Relaxed crystal structures

VPt8 (I4/mmm), relaxed in PBE:
{"group": "I4/mmm", "cell": {"a": 8.383, "c": 3.919}, "sites": [["V", "2a", 0, 0, 0], ["Pt", "8h", 0.3393, 0.3393, 0], ["Pt", "8i", 0.3279, 0, 0]]}

VNi8 (I4/mmm), relaxed in PBE:
{"group": "I4/mmm", "cell": {"a": 7.491, "c": 3.527}, "sites": [["V", "2a", 0, 0, 0], ["Ni", "8h", 0.3347, 0.3347, 0], ["Ni", "8i", 0.3322, 0, 0]]}

VIr8 (I4/mmm), relaxed in PBE:
{"group": "I4/mmm", "cell": {"a": 8.181, "c": 3.851}, "sites": [["V", "2a", 0, 0, 0], ["Ir", "8h", 0.3376, 0.3376, 0], ["Ir", "8i", 0.3305, 0, 0]]}

Os4RhIr4 (I4/mmm), relaxed in PBE:
{"group": "I4/mmm", "cell": {"a": 8.205, "c": 3.843}, "sites": [["Rh", "2a", 0, 0, 0], ["Os", "8h", 0.3289, 0.3289, 0], ["Ir", "8i", 0.3279, 0, 0]]}

RuOs4Ir4 (I4/mmm), relaxed in PBE:
{"group": "I4/mmm", "cell": {"a": 8.178, "c": 3.855}, "sites": [["Ru", "2a", 0, 0, 0], ["Ir", "8h", 0.3328, 0.3328, 0], ["Os", "8i", 0.3369, 0, 0]]}

CoOs4Ir4 (I4/mmm), relaxed in PBE:
{"group": "I4/mmm", "cell": {"a": 8.131, "c": 3.821}, "sites": [["Co", "2a", 0, 0, 0], ["Ir", "8h", 0.3334, 0.3334, 0], ["Os", "8i", 0.3378, 0, 0]]}

TaNi8 (I4/mmm), relaxed in PBE:
{"group": "I4/mmm", "cell": {"a": 7.607, "c": 3.587}, "sites": [["Ta", "2a", 0, 0, 0], ["Ni", "8h", 0.3303, 0.3303, 0], ["Ni", "8i", 0.3363, 0, 0]]}
